Relaxed structures from a DFT study of the reaction SiH2Cl* → SiHCl* + H* (decomposition of an adsorbed fragment; the group's H moves to a surface Si atom that is three or more bonds from its site, and its Si atom bonds to a surface Si atom that is two bonds from its site) at the two atoms of one dimer (Si-SiH2Cl and Si-Cl) on otherwise clean Si(001)-2×1, strained by −1.5% in its plane

They can include metastable forms and reference structures, such as a clean host or a free molecule. Learned potentials proposed many of the starting structures, and made any amorphous part.

A slab (Cl2H34Si113), relaxed in r2SCAN+rVV10 with the first 64 atoms held:
149
Lattice="15.1441 0 0 0 15.1441 0 0 0 25" pbc="T T F"
H 1.893 0.771 6
H 5.679 0.771 6
H 9.465 0.771 6
H 13.251 0.771 6
H 1.893 3.015 6
H 5.679 3.015 6
H 9.465 3.015 6
H 13.251 3.015 6
H 1.893 4.557 6
H 5.679 4.557 6
H 9.465 4.557 6
H 13.251 4.557 6
H 1.893 6.801 6
H 5.679 6.801 6
H 9.465 6.801 6
H 13.251 6.801 6
H 1.893 8.343 6
H 5.679 8.343 6
H 9.465 8.343 6
H 13.251 8.343 6
H 1.893 10.587 6
H 5.679 10.587 6
H 9.465 10.587 6
H 13.251 10.587 6
H 1.893 12.129 6
H 5.679 12.129 6
H 9.465 12.129 6
H 13.251 12.129 6
H 1.893 14.373 6
H 5.679 14.373 6
H 9.465 14.373 6
H 13.251 14.373 6
Si 1.893 1.893 6.98
Si 5.679 1.893 6.98
Si 9.465 1.893 6.98
Si 13.251 1.893 6.98
Si 1.893 5.679 6.98
Si 5.679 5.679 6.98
Si 9.465 5.679 6.98
Si 13.251 5.679 6.98
Si 1.893 9.465 6.98
Si 5.679 9.465 6.98
Si 9.465 9.465 6.98
Si 13.251 9.465 6.98
Si 1.893 13.251 6.98
Si 5.679 13.251 6.98
Si 9.465 13.251 6.98
Si 13.251 13.251 6.98
Si 0 1.893 8.354
Si 3.786 1.893 8.354
Si 7.572 1.893 8.354
Si 11.358 1.893 8.354
Si 0 5.679 8.354
Si 3.786 5.679 8.354
Si 7.572 5.679 8.354
Si 11.358 5.679 8.354
Si 0 9.465 8.354
Si 3.786 9.465 8.354
Si 7.572 9.465 8.354
Si 11.358 9.465 8.354
Si 0 13.251 8.354
Si 3.786 13.251 8.354
Si 7.572 13.251 8.354
Si 11.358 13.251 8.354
Si 3.818 0.006 9.735
Si 11.368 0.004 9.748
Si 15.086 0.004 9.723
Si 3.831 3.78 9.712
Si 7.543 3.785 9.713
Si 11.421 3.772 9.721
Si 15.118 3.783 9.73
Si 3.807 7.578 9.718
Si 7.526 7.577 9.724
Si 11.406 7.586 9.707
Si 15.104 7.57 9.713
Si 3.834 11.355 9.723
Si 7.535 11.357 9.724
Si 11.385 11.351 9.741
Si 15.11 11.36 9.724
Si 7.545 15.139 9.756
Si 1.871 0.006 11
Si 9.48 3.749 10.972
Si 1.915 3.786 11.003
Si 1.877 7.566 11.004
Si 9.48 7.578 10.975
Si 9.446 11.324 11.036
Si 1.903 11.358 10.998
Si 9.459 0.015 11.099
Si 5.675 0.026 11.211
Si 13.233 0.03 11.194
Si 5.683 3.776 11.16
Si 13.274 3.78 11.201
Si 5.654 7.58 11.174
Si 13.254 7.554 11.166
Si 5.689 11.351 11.191
Si 13.257 11.363 11.193
Si 9.6 5.666 12.233
Si 1.88 9.465 12.341
Si 1.887 13.252 12.337
Si 1.883 1.895 12.352
Si 9.46 1.936 12.439
Si 1.917 5.676 12.355
Si 9.389 9.425 12.388
Si 9.455 13.2 12.404
Si 5.671 5.672 12.543
Si 5.686 1.927 12.642
Si 13.211 1.905 12.65
Si 13.267 5.681 12.603
Si 13.284 9.447 12.572
Si 5.654 9.457 12.62
Si 5.638 13.257 12.594
Si 13.276 13.271 12.594
Si 7.761 5.672 13.58
Si 11.279 9.381 13.803
Si 0.081 1.785 13.891
Si 3.683 2.023 13.893
Si 3.725 5.564 13.893
Si 11.28 5.556 13.853
Si 0.109 5.785 13.879
Si 0.096 9.336 13.897
Si 3.667 9.581 13.883
Si 3.668 13.142 13.887
Si 7.608 13.241 13.884
Si 0.103 13.372 13.889
Si 11.322 13.388 13.917
Si 11.225 2.022 13.953
Si 7.638 2.085 14.006
Si 7.609 9.385 13.956
Si 2.797 0.015 14.628
Si 0.989 3.783 14.634
Si 2.807 7.562 14.623
Si 0.971 11.354 14.626
Si 8.556 0.066 14.691
Si 10.549 11.376 14.678
Si 10.641 7.481 15.034
Si 8.465 4.025 15.122
Si 8.248 7.396 15.091
Si 8.21 11.343 15.116
Si 10.779 0.087 15.258
Si 0.585 0.008 15.387
Si 3.207 3.795 15.397
Si 10.868 3.849 15.431
Si 0.594 7.554 15.39
Si 3.187 11.359 15.387
H 5.95 5.637 16.24
Si 7.419 5.658 16.513
H 7.887 11.37 16.569
Cl 11.432 7.58 16.953
Cl 7.656 5.724 18.562

A slab (Cl2H34Si113), relaxed in r2SCAN+rVV10 with the first 64 atoms held:
149
Lattice="15.1441 0 0 0 15.1441 0 0 0 25" pbc="T T F"
H 1.893 0.771 6
H 5.679 0.771 6
H 9.465 0.771 6
H 13.251 0.771 6
H 1.893 3.015 6
H 5.679 3.015 6
H 9.465 3.015 6
H 13.251 3.015 6
H 1.893 4.557 6
H 5.679 4.557 6
H 9.465 4.557 6
H 13.251 4.557 6
H 1.893 6.801 6
H 5.679 6.801 6
H 9.465 6.801 6
H 13.251 6.801 6
H 1.893 8.343 6
H 5.679 8.343 6
H 9.465 8.343 6
H 13.251 8.343 6
H 1.893 10.587 6
H 5.679 10.587 6
H 9.465 10.587 6
H 13.251 10.587 6
H 1.893 12.129 6
H 5.679 12.129 6
H 9.465 12.129 6
H 13.251 12.129 6
H 1.893 14.373 6
H 5.679 14.373 6
H 9.465 14.373 6
H 13.251 14.373 6
Si 1.893 1.893 6.98
Si 5.679 1.893 6.98
Si 9.465 1.893 6.98
Si 13.251 1.893 6.98
Si 1.893 5.679 6.98
Si 5.679 5.679 6.98
Si 9.465 5.679 6.98
Si 13.251 5.679 6.98
Si 1.893 9.465 6.98
Si 5.679 9.465 6.98
Si 9.465 9.465 6.98
Si 13.251 9.465 6.98
Si 1.893 13.251 6.98
Si 5.679 13.251 6.98
Si 9.465 13.251 6.98
Si 13.251 13.251 6.98
Si 0 1.893 8.354
Si 3.786 1.893 8.354
Si 7.572 1.893 8.354
Si 11.358 1.893 8.354
Si 0 5.679 8.354
Si 3.786 5.679 8.354
Si 7.572 5.679 8.354
Si 11.358 5.679 8.354
Si 0 9.465 8.354
Si 3.786 9.465 8.354
Si 7.572 9.465 8.354
Si 11.358 9.465 8.354
Si 0 13.251 8.354
Si 3.786 13.251 8.354
Si 7.572 13.251 8.354
Si 11.358 13.251 8.354
Si 3.816 0.003 9.733
Si 7.517 0.005 9.736
Si 11.357 0.007 9.744
Si 15.081 -0.001 9.725
Si 3.838 3.779 9.718
Si 7.556 3.781 9.722
Si 11.428 3.772 9.71
Si 15.14 3.784 9.725
Si 3.801 7.579 9.718
Si 7.514 7.575 9.715
Si 11.397 7.585 9.706
Si 15.098 7.577 9.718
Si 3.838 11.354 9.734
Si 7.546 11.356 9.731
Si 11.386 11.353 9.742
Si 15.114 11.357 9.732
Si 9.508 3.746 10.983
Si 1.922 3.79 11.022
Si 1.871 7.573 11.009
Si 9.462 7.607 10.961
Si 9.458 11.335 11.049
Si 1.905 11.352 11.018
Si 1.868 15.141 10.998
Si 9.425 0.027 11.057
Si 5.665 0.009 11.214
Si 5.695 3.762 11.17
Si 13.285 3.769 11.171
Si 5.65 7.59 11.17
Si 13.242 7.589 11.172
Si 5.704 11.358 11.201
Si 13.256 11.365 11.195
Si 13.222 15.139 11.195
Si 9.569 5.684 12.204
Si 1.893 1.883 12.351
Si 9.405 1.929 12.435
Si 1.957 5.691 12.362
Si 9.439 9.427 12.405
Si 1.918 9.453 12.363
Si 9.449 13.249 12.365
Si 1.888 13.255 12.352
Si 5.656 5.675 12.528
Si 13.281 5.677 12.545
Si 5.699 1.902 12.648
Si 13.27 1.891 12.61
Si 5.664 9.464 12.624
Si 13.199 9.47 12.608
Si 5.681 13.251 12.623
Si 13.24 13.252 12.626
Si 7.736 5.678 13.567
Si 0.093 5.702 13.845
Si 11.3 5.684 13.779
Si 0.104 1.764 13.902
Si 11.287 1.946 13.897
Si 3.694 1.995 13.888
Si 3.727 5.619 13.889
Si 0.056 9.438 13.854
Si 3.679 9.535 13.894
Si 11.218 9.529 13.915
Si 3.688 13.143 13.891
Si 11.243 13.145 13.902
Si 0.092 13.371 13.896
Si 7.661 13.363 13.915
Si 7.65 1.892 14.015
Si 7.62 9.359 13.963
Si 2.794 -0.001 14.64
Si 1.032 3.75 14.645
Si 1.021 11.388 14.641
Si 8.575 11.364 14.681
Si 10.336 15.135 14.674
Si 10.621 3.856 15.037
Si 10.687 7.544 15.044
Si 0.811 7.571 15.004
Si 8.243 3.954 15.075
Si 8.295 7.375 15.092
Si 3.203 7.571 15.078
Si 3.248 3.801 15.343
Si 8.126 0.015 15.401
Si 3.231 11.348 15.367
Si 10.787 11.349 15.378
Si 0.577 15.136 15.403
H 5.956 5.7 16.319
Si 7.434 5.671 16.527
H 3.68 7.575 16.491
Cl 11.483 7.45 16.962
Cl 7.776 5.673 18.559

A slab (Cl2H34Si113, net moment 2 μB), relaxed in r2SCAN+rVV10 with the first 64 atoms held:
149
Lattice="15.1441 0 0 0 15.1441 0 0 0 25" pbc="T T F"
H 1.893 0.771 6
H 5.679 0.771 6
H 9.465 0.771 6
H 13.251 0.771 6
H 1.893 3.015 6
H 5.679 3.015 6
H 9.465 3.015 6
H 13.251 3.015 6
H 1.893 4.557 6
H 5.679 4.557 6
H 9.465 4.557 6
H 13.251 4.557 6
H 1.893 6.801 6
H 5.679 6.801 6
H 9.465 6.801 6
H 13.251 6.801 6
H 1.893 8.343 6
H 5.679 8.343 6
H 9.465 8.343 6
H 13.251 8.343 6
H 1.893 10.587 6
H 5.679 10.587 6
H 9.465 10.587 6
H 13.251 10.587 6
H 1.893 12.129 6
H 5.679 12.129 6
H 9.465 12.129 6
H 13.251 12.129 6
H 1.893 14.373 6
H 5.679 14.373 6
H 9.465 14.373 6
H 13.251 14.373 6
Si 1.893 1.893 6.98
Si 5.679 1.893 6.98
Si 9.465 1.893 6.98
Si 13.251 1.893 6.98
Si 1.893 5.679 6.98
Si 5.679 5.679 6.98
Si 9.465 5.679 6.98
Si 13.251 5.679 6.98
Si 1.893 9.465 6.98
Si 5.679 9.465 6.98
Si 9.465 9.465 6.98
Si 13.251 9.465 6.98
Si 1.893 13.251 6.98
Si 5.679 13.251 6.98
Si 9.465 13.251 6.98
Si 13.251 13.251 6.98
Si 0 1.893 8.354
Si 3.786 1.893 8.354
Si 7.572 1.893 8.354
Si 11.358 1.893 8.354
Si 0 5.679 8.354
Si 3.786 5.679 8.354
Si 7.572 5.679 8.354
Si 11.358 5.679 8.354
Si 0 9.465 8.354
Si 3.786 9.465 8.354
Si 7.572 9.465 8.354
Si 11.358 9.465 8.354
Si 0 13.251 8.354
Si 3.786 13.251 8.354
Si 7.572 13.251 8.354
Si 11.358 13.251 8.354
Si 3.811 0.002 9.735
Si 7.515 0.004 9.737
Si 11.356 0.006 9.745
Si 15.08 -0.001 9.726
Si 3.837 3.779 9.718
Si 7.552 3.782 9.72
Si 11.429 3.773 9.709
Si 15.139 3.783 9.723
Si 3.805 7.579 9.715
Si 7.515 7.574 9.717
Si 11.399 7.585 9.707
Si 15.099 7.576 9.717
Si 3.839 11.356 9.735
Si 7.548 11.357 9.733
Si 11.389 11.352 9.744
Si 15.116 11.358 9.732
Si 1.864 -0.001 11.002
Si 1.92 3.791 11.019
Si 9.504 3.751 10.974
Si 1.877 7.573 11
Si 9.464 7.606 10.962
Si 1.906 11.354 11.018
Si 9.424 0.026 11.056
Si 9.461 11.337 11.051
Si 5.661 0.009 11.215
Si 5.692 3.764 11.17
Si 13.285 3.77 11.17
Si 5.651 7.588 11.173
Si 13.245 7.588 11.174
Si 5.705 11.357 11.203
Si 13.26 11.362 11.197
Si 13.22 15.137 11.196
Si 9.569 5.683 12.206
Si 1.89 1.889 12.354
Si 9.402 1.933 12.42
Si 1.956 5.693 12.352
Si 9.441 9.427 12.404
Si 1.916 9.453 12.353
Si 1.886 13.255 12.356
Si 9.449 13.251 12.373
Si 5.65 5.673 12.533
Si 13.291 5.676 12.55
Si 5.692 1.903 12.648
Si 13.267 1.891 12.609
Si 5.66 9.463 12.626
Si 13.211 9.469 12.614
Si 5.678 13.251 12.625
Si 13.241 13.251 12.63
Si 7.736 5.676 13.567
Si 0.111 5.711 13.84
Si 11.303 5.681 13.777
Si 0.101 1.766 13.908
Si 11.273 1.937 13.88
Si 3.687 2.001 13.894
Si 3.714 5.615 13.891
Si 0.074 9.428 13.854
Si 3.669 9.533 13.89
Si 11.222 9.526 13.913
Si 3.685 13.145 13.897
Si 11.247 13.139 13.912
Si 0.092 13.37 13.905
Si 7.659 13.358 13.921
Si 7.65 1.892 14.005
Si 7.62 9.36 13.961
Si 2.792 0.002 14.642
Si 1.046 3.748 14.636
Si 1.027 11.387 14.642
Si 8.575 11.36 14.687
Si 10.323 15.125 14.668
Si 10.614 3.85 15.033
Si 10.686 7.542 15.039
Si 8.234 3.952 15.078
Si 8.294 7.374 15.089
Si 0.797 7.569 15.063
Si 3.191 7.571 15.081
Si 8.12 0.017 15.398
Si 3.252 3.802 15.367
Si 3.235 11.345 15.372
Si 10.789 11.34 15.384
Si 0.576 15.139 15.41
H 5.953 5.703 16.328
Si 7.432 5.674 16.529
H 3.698 7.578 16.484
Cl 11.482 7.445 16.958
Cl 7.789 5.673 18.559

A slab (Cl2H34Si113), relaxed in r2SCAN+rVV10 with the first 64 atoms held:
149
Lattice="15.1441 0 0 0 15.1441 0 0 0 25" pbc="T T F"
H 1.893 0.771 6
H 5.679 0.771 6
H 9.465 0.771 6
H 13.251 0.771 6
H 1.893 3.015 6
H 5.679 3.015 6
H 9.465 3.015 6
H 13.251 3.015 6
H 1.893 4.557 6
H 5.679 4.557 6
H 9.465 4.557 6
H 13.251 4.557 6
H 1.893 6.801 6
H 5.679 6.801 6
H 9.465 6.801 6
H 13.251 6.801 6
H 1.893 8.343 6
H 5.679 8.343 6
H 9.465 8.343 6
H 13.251 8.343 6
H 1.893 10.587 6
H 5.679 10.587 6
H 9.465 10.587 6
H 13.251 10.587 6
H 1.893 12.129 6
H 5.679 12.129 6
H 9.465 12.129 6
H 13.251 12.129 6
H 1.893 14.373 6
H 5.679 14.373 6
H 9.465 14.373 6
H 13.251 14.373 6
Si 1.893 1.893 6.98
Si 5.679 1.893 6.98
Si 9.465 1.893 6.98
Si 13.251 1.893 6.98
Si 1.893 5.679 6.98
Si 5.679 5.679 6.98
Si 9.465 5.679 6.98
Si 13.251 5.679 6.98
Si 1.893 9.465 6.98
Si 5.679 9.465 6.98
Si 9.465 9.465 6.98
Si 13.251 9.465 6.98
Si 1.893 13.251 6.98
Si 5.679 13.251 6.98
Si 9.465 13.251 6.98
Si 13.251 13.251 6.98
Si 0 1.893 8.354
Si 3.786 1.893 8.354
Si 7.572 1.893 8.354
Si 11.358 1.893 8.354
Si 0 5.679 8.354
Si 3.786 5.679 8.354
Si 7.572 5.679 8.354
Si 11.358 5.679 8.354
Si 0 9.465 8.354
Si 3.786 9.465 8.354
Si 7.572 9.465 8.354
Si 11.358 9.465 8.354
Si 0 13.251 8.354
Si 3.786 13.251 8.354
Si 7.572 13.251 8.354
Si 11.358 13.251 8.354
Si 3.818 0.005 9.733
Si 11.351 0.005 9.748
Si 15.086 0.005 9.72
Si 3.845 3.778 9.715
Si 7.564 3.78 9.729
Si 11.433 3.774 9.718
Si 15.131 3.784 9.729
Si 3.804 7.577 9.714
Si 7.524 7.579 9.724
Si 11.402 7.586 9.708
Si 15.1 7.571 9.715
Si 3.839 11.356 9.725
Si 7.534 11.357 9.724
Si 11.383 11.35 9.741
Si 15.115 11.359 9.722
Si 7.526 15.142 9.746
Si 1.87 0.005 10.997
Si 9.513 3.736 10.993
Si 1.927 3.786 11.004
Si 1.876 7.566 11.002
Si 9.477 7.585 10.98
Si 9.446 11.329 11.038
Si 1.907 11.359 11
Si 9.433 0.02 11.088
Si 5.664 0.022 11.216
Si 13.225 0.03 11.18
Si 5.696 3.762 11.172
Si 13.285 3.786 11.194
Si 5.648 7.58 11.167
Si 13.249 7.559 11.17
Si 5.692 11.36 11.2
Si 13.259 11.358 11.183
Si 9.589 5.669 12.229
Si 1.888 1.892 12.349
Si 1.877 9.464 12.339
Si 1.886 13.255 12.338
Si 1.917 5.678 12.355
Si 9.381 9.435 12.398
Si 9.394 13.214 12.389
Si 9.416 1.92 12.468
Si 5.665 5.672 12.533
Si 13.233 1.903 12.632
Si 13.273 5.682 12.602
Si 5.65 9.453 12.611
Si 13.276 9.453 12.58
Si 5.66 13.261 12.611
Si 13.289 13.271 12.57
Si 5.704 1.914 12.663
Si 7.748 5.659 13.574
Si 11.276 5.599 13.839
Si 11.274 9.403 13.826
Si 0.091 1.783 13.89
Si 3.687 2.011 13.892
Si 3.726 5.564 13.893
Si 0.11 5.789 13.882
Si 0.094 9.337 13.895
Si 3.665 9.578 13.878
Si 3.673 13.146 13.884
Si 7.622 13.345 13.916
Si 11.316 13.335 13.853
Si 0.101 13.375 13.89
Si 7.655 1.937 14.036
Si 11.264 2.08 13.953
Si 7.593 9.379 13.959
Si 2.789 0.01 14.632
Si 0.993 3.786 14.631
Si 2.806 7.561 14.622
Si 0.971 11.355 14.621
Si 10.288 0.113 14.667
Si 10.463 11.382 14.671
Si 10.622 7.498 15.043
Si 8.355 3.971 15.094
Si 8.231 7.382 15.09
Si 8.124 11.373 15.093
Si 0.573 0.007 15.395
Si 8.084 0.016 15.376
Si 3.208 3.789 15.388
Si 10.763 3.885 15.374
Si 0.592 7.558 15.394
Si 3.185 11.36 15.378
H 5.931 5.661 16.278
Si 7.407 5.644 16.512
H 7.843 11.377 16.556
Cl 11.414 7.568 16.962
Cl 7.699 5.697 18.555

A slab (Cl2H34Si113), relaxed in r2SCAN+rVV10 with the first 64 atoms held:
149
Lattice="15.1441 0 0 0 15.1441 0 0 0 25" pbc="T T F"
H 1.893 0.771 6
H 5.679 0.771 6
H 9.465 0.771 6
H 13.251 0.771 6
H 1.893 3.015 6
H 5.679 3.015 6
H 9.465 3.015 6
H 13.251 3.015 6
H 1.893 4.557 6
H 5.679 4.557 6
H 9.465 4.557 6
H 13.251 4.557 6
H 1.893 6.801 6
H 5.679 6.801 6
H 9.465 6.801 6
H 13.251 6.801 6
H 1.893 8.343 6
H 5.679 8.343 6
H 9.465 8.343 6
H 13.251 8.343 6
H 1.893 10.587 6
H 5.679 10.587 6
H 9.465 10.587 6
H 13.251 10.587 6
H 1.893 12.129 6
H 5.679 12.129 6
H 9.465 12.129 6
H 13.251 12.129 6
H 1.893 14.373 6
H 5.679 14.373 6
H 9.465 14.373 6
H 13.251 14.373 6
Si 1.893 1.893 6.98
Si 5.679 1.893 6.98
Si 9.465 1.893 6.98
Si 13.251 1.893 6.98
Si 1.893 5.679 6.98
Si 5.679 5.679 6.98
Si 9.465 5.679 6.98
Si 13.251 5.679 6.98
Si 1.893 9.465 6.98
Si 5.679 9.465 6.98
Si 9.465 9.465 6.98
Si 13.251 9.465 6.98
Si 1.893 13.251 6.98
Si 5.679 13.251 6.98
Si 9.465 13.251 6.98
Si 13.251 13.251 6.98
Si 0 1.893 8.354
Si 3.786 1.893 8.354
Si 7.572 1.893 8.354
Si 11.358 1.893 8.354
Si 0 5.679 8.354
Si 3.786 5.679 8.354
Si 7.572 5.679 8.354
Si 11.358 5.679 8.354
Si 0 9.465 8.354
Si 3.786 9.465 8.354
Si 7.572 9.465 8.354
Si 11.358 9.465 8.354
Si 0 13.251 8.354
Si 3.786 13.251 8.354
Si 7.572 13.251 8.354
Si 11.358 13.251 8.354
Si 3.814 0.004 9.746
Si 7.518 0.004 9.737
Si 11.349 0.006 9.747
Si 15.069 0.002 9.731
Si 3.842 3.783 9.725
Si 7.564 3.78 9.72
Si 11.42 3.771 9.706
Si 15.128 3.785 9.728
Si 3.827 7.578 9.709
Si 7.53 7.574 9.715
Si 11.394 7.585 9.701
Si 15.093 7.575 9.717
Si 3.84 11.352 9.738
Si 7.55 11.357 9.725
Si 11.377 11.354 9.736
Si 15.108 11.356 9.731
Si 1.856 0.002 11.008
Si 9.506 3.74 10.986
Si 1.915 3.785 11.023
Si 1.889 7.57 10.976
Si 9.471 7.59 10.969
Si 9.454 11.335 11.049
Si 1.899 11.358 11.02
Si 9.42 0.034 11.061
Si 5.67 0.019 11.223
Si 13.211 0.009 11.206
Si 5.705 3.758 11.169
Si 13.273 3.761 11.17
Si 5.67 7.583 11.171
Si 13.237 7.575 11.17
Si 5.712 11.365 11.198
Si 13.247 11.375 11.183
Si 9.606 5.674 12.212
Si 1.947 9.434 12.348
Si 1.891 1.889 12.376
Si 9.427 1.921 12.442
Si 1.987 5.709 12.352
Si 9.444 9.423 12.392
Si 1.888 13.255 12.369
Si 9.45 13.25 12.359
Si 5.711 5.665 12.528
Si 13.201 5.666 12.548
Si 13.212 1.901 12.636
Si 5.704 9.467 12.611
Si 13.163 9.473 12.577
Si 5.703 13.255 12.625
Si 13.219 13.255 12.624
Si 5.737 1.913 12.666
Si 7.785 5.655 13.58
Si 0.046 5.629 13.798
Si 0.022 9.496 13.818
Si 0.069 1.774 13.909
Si 3.716 2.002 13.893
Si 3.772 5.597 13.877
Si 11.257 5.565 13.853
Si 3.719 9.55 13.877
Si 11.207 9.526 13.917
Si 3.705 13.155 13.889
Si 11.23 13.167 13.902
Si 0.07 13.372 13.904
Si 7.677 13.378 13.926
Si 7.692 1.936 14.037
Si 11.246 2.066 13.952
Si 7.645 9.356 13.968
Si 2.812 0.01 14.644
Si 1.087 3.724 14.627
Si 0.951 7.56 14.618
Si 1.066 11.413 14.624
Si 10.372 0.05 14.656
Si 8.582 11.373 14.683
Si 10.708 7.517 15.02
Si 8.406 3.967 15.094
Si 8.311 7.369 15.096
Si 3.285 7.568 15.05
Si 0.59 0 15.387
Si 8.164 0.035 15.393
Si 3.284 3.806 15.367
Si 10.817 3.863 15.437
Si 3.262 11.349 15.365
Si 10.797 11.358 15.377
H 5.966 5.675 16.229
Si 7.438 5.641 16.501
H 3.555 7.574 16.516
Cl 11.515 7.502 16.94
Cl 7.658 5.688 18.554

A slab (Cl2H34Si113), relaxed in r2SCAN+rVV10 with the first 64 atoms held:
149
Lattice="15.1441 0 0 0 15.1441 0 0 0 25" pbc="T T F"
H 1.893 0.771 6
H 5.679 0.771 6
H 9.465 0.771 6
H 13.251 0.771 6
H 1.893 3.015 6
H 5.679 3.015 6
H 9.465 3.015 6
H 13.251 3.015 6
H 1.893 4.557 6
H 5.679 4.557 6
H 9.465 4.557 6
H 13.251 4.557 6
H 1.893 6.801 6
H 5.679 6.801 6
H 9.465 6.801 6
H 13.251 6.801 6
H 1.893 8.343 6
H 5.679 8.343 6
H 9.465 8.343 6
H 13.251 8.343 6
H 1.893 10.587 6
H 5.679 10.587 6
H 9.465 10.587 6
H 13.251 10.587 6
H 1.893 12.129 6
H 5.679 12.129 6
H 9.465 12.129 6
H 13.251 12.129 6
H 1.893 14.373 6
H 5.679 14.373 6
H 9.465 14.373 6
H 13.251 14.373 6
Si 1.893 1.893 6.98
Si 5.679 1.893 6.98
Si 9.465 1.893 6.98
Si 13.251 1.893 6.98
Si 1.893 5.679 6.98
Si 5.679 5.679 6.98
Si 9.465 5.679 6.98
Si 13.251 5.679 6.98
Si 1.893 9.465 6.98
Si 5.679 9.465 6.98
Si 9.465 9.465 6.98
Si 13.251 9.465 6.98
Si 1.893 13.251 6.98
Si 5.679 13.251 6.98
Si 9.465 13.251 6.98
Si 13.251 13.251 6.98
Si 0 1.893 8.354
Si 3.786 1.893 8.354
Si 7.572 1.893 8.354
Si 11.358 1.893 8.354
Si 0 5.679 8.354
Si 3.786 5.679 8.354
Si 7.572 5.679 8.354
Si 11.358 5.679 8.354
Si 0 9.465 8.354
Si 3.786 9.465 8.354
Si 7.572 9.465 8.354
Si 11.358 9.465 8.354
Si 0 13.251 8.354
Si 3.786 13.251 8.354
Si 7.572 13.251 8.354
Si 11.358 13.251 8.354
Si 7.514 0 9.746
Si 3.84 3.787 9.726
Si 7.539 3.788 9.724
Si 11.394 3.791 9.74
Si 15.118 3.786 9.721
Si 3.801 7.567 9.714
Si 7.524 7.568 9.722
Si 11.407 7.556 9.706
Si 15.098 7.571 9.717
Si 3.847 11.365 9.717
Si 7.565 11.366 9.728
Si 11.441 11.371 9.714
Si 15.136 11.361 9.725
Si 3.808 15.138 9.733
Si 15.074 15.14 9.72
Si 11.338 0 9.758
Si 1.909 3.789 10.999
Si 9.452 3.82 11.031
Si 1.874 7.579 11.003
Si 9.476 7.565 10.967
Si 1.928 11.361 11.004
Si 9.52 11.416 10.982
Si 1.86 15.142 10.995
Si 9.404 15.125 11.099
Si 5.699 3.783 11.197
Si 13.269 3.784 11.187
Si 5.648 7.571 11.164
Si 13.248 7.575 11.175
Si 5.699 11.375 11.175
Si 13.294 11.357 11.188
Si 5.655 15.109 11.216
Si 13.214 15.119 11.187
Si 9.593 9.481 12.211
Si 1.884 1.892 12.336
Si 1.887 5.682 12.342
Si 1.884 13.256 12.348
Si 9.443 1.946 12.395
Si 9.445 5.715 12.385
Si 1.918 9.47 12.354
Si 5.671 9.469 12.549
Si 9.424 13.222 12.473
Si 5.642 1.878 12.603
Si 13.279 1.874 12.583
Si 5.648 5.693 12.601
Si 13.275 5.683 12.591
Si 13.273 9.46 12.594
Si 13.23 13.236 12.625
Si 5.703 13.219 12.671
Si 7.766 9.472 13.575
Si 11.277 5.678 13.844
Si 11.278 9.553 13.825
Si 7.592 1.724 13.928
Si 0.1 1.773 13.89
Si 11.298 1.872 13.854
Si 3.664 2.001 13.887
Si 3.673 5.571 13.886
Si 0.101 5.802 13.895
Si 7.607 5.796 13.923
Si 0.107 9.348 13.876
Si 3.72 9.586 13.895
Si 3.68 13.134 13.892
Si 0.083 13.364 13.884
Si 11.277 13.039 13.963
Si 7.662 13.155 14.041
Si 0.983 3.788 14.622
Si 2.811 7.589 14.63
Si 0.975 11.358 14.614
Si 2.784 15.134 14.632
Si 8.353 3.744 14.696
Si 10.379 15.034 14.653
Si 10.699 7.623 15.004
Si 10.702 3.769 15.085
Si 8.311 7.763 15.079
Si 8.375 11.123 15.117
Si 3.198 3.787 15.385
Si 0.594 7.584 15.394
Si 10.802 11.237 15.414
Si 3.18 11.361 15.379
Si 0.569 15.137 15.392
Si 8.162 15.072 15.353
H 11.069 3.794 16.527
Si 7.691 9.431 16.701
Cl 11.469 7.599 16.94
Cl 5.648 9.301 17.046
H 8.322 9.38 18.049
